Relaxed crystal structures

YGe3 (Cmcm), relaxed in r2SCAN+rVV10:
{"group": "Cmcm", "cell": {"a": 4, "b": 21.041, "c": 3.884}, "sites": [["Y", "4c", 0, 0.4164, 0.25], ["Ge", "4c", 0, 0.0379, 0.25], ["Ge", "4c", 0, 0.6924, 0.25], ["Ge", "4c", 0, 0.8097, 0.25]]}

YBeSi2 (Cmcm), relaxed in r2SCAN+rVV10:
{"group": "Cmcm", "cell": {"a": 4.017, "b": 15.974, "c": 3.998}, "sites": [["Y", "4c", 0, 0.1043, 0.25], ["Be", "4c", 0, 0.3233, 0.25], ["Si", "4c", 0, 0.4622, 0.25], ["Si", "4c", 0, 0.7502, 0.25]]}

YBeGe2 (Cmcm), relaxed in r2SCAN+rVV10:
{"group": "Cmcm", "cell": {"a": 4.044, "b": 15.929, "c": 4.359}, "sites": [["Y", "4c", 0, 0.1042, 0.25], ["Be", "4c", 0, 0.3223, 0.25], ["Ge", "4c", 0, 0.4621, 0.25], ["Ge", "4c", 0, 0.7477, 0.25]]}

YGaH2 (Cmcm), relaxed in r2SCAN+rVV10:
{"group": "Cmcm", "cell": {"a": 4.001, "b": 11.79, "c": 4.029}, "sites": [["Y", "4c", 0, 0.153, 0.25], ["Ga", "4c", 0, 0.4386, 0.25], ["H", "4c", 0, 0.7498, 0.25], ["H", "4c", 0, 0.9432, 0.25]]}

YAlSi2 (Cmcm), relaxed in r2SCAN+rVV10:
{"group": "Cmcm", "cell": {"a": 3.968, "b": 18.277, "c": 4.021}, "sites": [["Y", "4c", 0, 0.097, 0.25], ["Si", "4c", 0, 0.3373, 0.25], ["Si", "4c", 0, 0.4677, 0.25], ["Al", "4c", 0, 0.7493, 0.25]]}

YCuSi2 (Cmcm), relaxed in r2SCAN+rVV10:
{"group": "Cmcm", "cell": {"a": 3.995, "b": 16.613, "c": 4.022}, "sites": [["Y", "4c", 0, 0.1023, 0.25], ["Si", "4c", 0, 0.3253, 0.25], ["Si", "4c", 0, 0.4649, 0.25], ["Cu", "4c", 0, 0.7504, 0.25]]}

YBeSi2 (Cmcm), relaxed in r2SCAN+rVV10:
{"group": "Cmcm", "cell": {"a": 3.935, "b": 16.978, "c": 3.894}, "sites": [["Y", "4c", 0, 0.1037, 0.25], ["Si", "4c", 0, 0.3223, 0.25], ["Si", "4c", 0, 0.4635, 0.25], ["Be", "4c", 0, 0.7507, 0.25]]}

CaBeSi2 (Cmcm), no spin, relaxed in r2SCAN+rVV10:
{"group": "Cmcm", "cell": {"a": 4.089, "b": 16.399, "c": 4.008}, "sites": [["Ca", "4c", 0, 0.105, 0.25], ["Si", "4c", 0, 0.3218, 0.25], ["Si", "4c", 0, 0.4646, 0.25], ["Be", "4c", 0, 0.7492, 0.25]]}

YPdSi2 (Cmcm), relaxed in r2SCAN+rVV10:
{"group": "Cmcm", "cell": {"a": 4.081, "b": 16.805, "c": 4.128}, "sites": [["Y", "4c", 0, 0.0999, 0.25], ["Si", "4c", 0, 0.3269, 0.25], ["Si", "4c", 0, 0.4655, 0.25], ["Pd", "4c", 0, 0.7505, 0.25]]}

YPdSi2 (Cmcm), relaxed in r2SCAN+rVV10:
{"group": "Cmcm", "cell": {"a": 4.043, "b": 17.326, "c": 4.059}, "sites": [["Y", "4c", 0, 0.1, 0.25], ["Pd", "4c", 0, 0.3274, 0.25], ["Si", "4c", 0, 0.4646, 0.25], ["Si", "4c", 0, 0.7495, 0.25]]}

YPdGeSi (Cmcm), relaxed in r2SCAN+rVV10:
{"group": "Cmcm", "cell": {"a": 4.019, "b": 18.137, "c": 4.061}, "sites": [["Y", "4c", 0, 0.0967, 0.25], ["Pd", "4c", 0, 0.3371, 0.25], ["Si", "4c", 0, 0.4659, 0.25], ["Ge", "4c", 0, 0.7493, 0.25]]}

YPdGe2 (Cmcm), relaxed in r2SCAN+rVV10:
{"group": "Cmcm", "cell": {"a": 4.015, "b": 18.177, "c": 4.2}, "sites": [["Y", "4c", 0, 0.1009, 0.25], ["Pd", "4c", 0, 0.3324, 0.25], ["Ge", "4c", 0, 0.4648, 0.25], ["Ge", "4c", 0, 0.7472, 0.25]]}

YRhSi2 (Cmcm), relaxed in r2SCAN+rVV10:
{"group": "Cmcm", "cell": {"a": 4.105, "b": 16.635, "c": 4.11}, "sites": [["Y", "4c", 0, 0.105, 0.25], ["Rh", "4c", 0, 0.3228, 0.25], ["Si", "4c", 0, 0.4621, 0.25], ["Si", "4c", 0, 0.7495, 0.25]]}

YCuGaSi (Cmcm), relaxed in r2SCAN:
{"group": "Cmcm", "cell": {"a": 4.005, "b": 17.131, "c": 4.07}, "sites": [["Y", "4c", 0, 0.1101, 0.25], ["Si", "4c", 0, 0.3247, 0.25], ["Ga", "4c", 0, 0.4638, 0.25], ["Cu", "4c", 0, 0.7485, 0.25]]}

YGaAlSi (Cmcm), relaxed in r2SCAN:
{"group": "Cmcm", "cell": {"a": 4.034, "b": 18.273, "c": 4.096}, "sites": [["Y", "4c", 0, 0.1022, 0.25], ["Si", "4c", 0, 0.3359, 0.25], ["Ga", "4c", 0, 0.467, 0.25], ["Al", "4c", 0, 0.7489, 0.25]]}

YZnGa2 (Cmcm), relaxed in r2SCAN:
{"group": "Cmcm", "cell": {"a": 4.083, "b": 17.957, "c": 4.146}, "sites": [["Y", "4c", 0, 0.1028, 0.25], ["Zn", "4c", 0, 0.333, 0.25], ["Ga", "4c", 0, 0.4661, 0.25], ["Ga", "4c", 0, 0.7484, 0.25]]}

YZn2Ga (Cmcm), relaxed in r2SCAN:
{"group": "Cmcm", "cell": {"a": 4.136, "b": 17.775, "c": 4.109}, "sites": [["Y", "4c", 0, 0.1033, 0.25], ["Zn", "4c", 0, 0.3294, 0.25], ["Ga", "4c", 0, 0.4648, 0.25], ["Zn", "4c", 0, 0.7505, 0.25]]}

YGe2Si (Cmcm), relaxed in r2SCAN+rVV10:
{"group": "Cmcm", "cell": {"a": 3.965, "b": 20.968, "c": 3.846}, "sites": [["Y", "4c", 0, 0.4176, 0.25], ["Si", "4c", 0, 0.0335, 0.25], ["Ge", "4c", 0, 0.6921, 0.25], ["Ge", "4c", 0, 0.8099, 0.25]]}
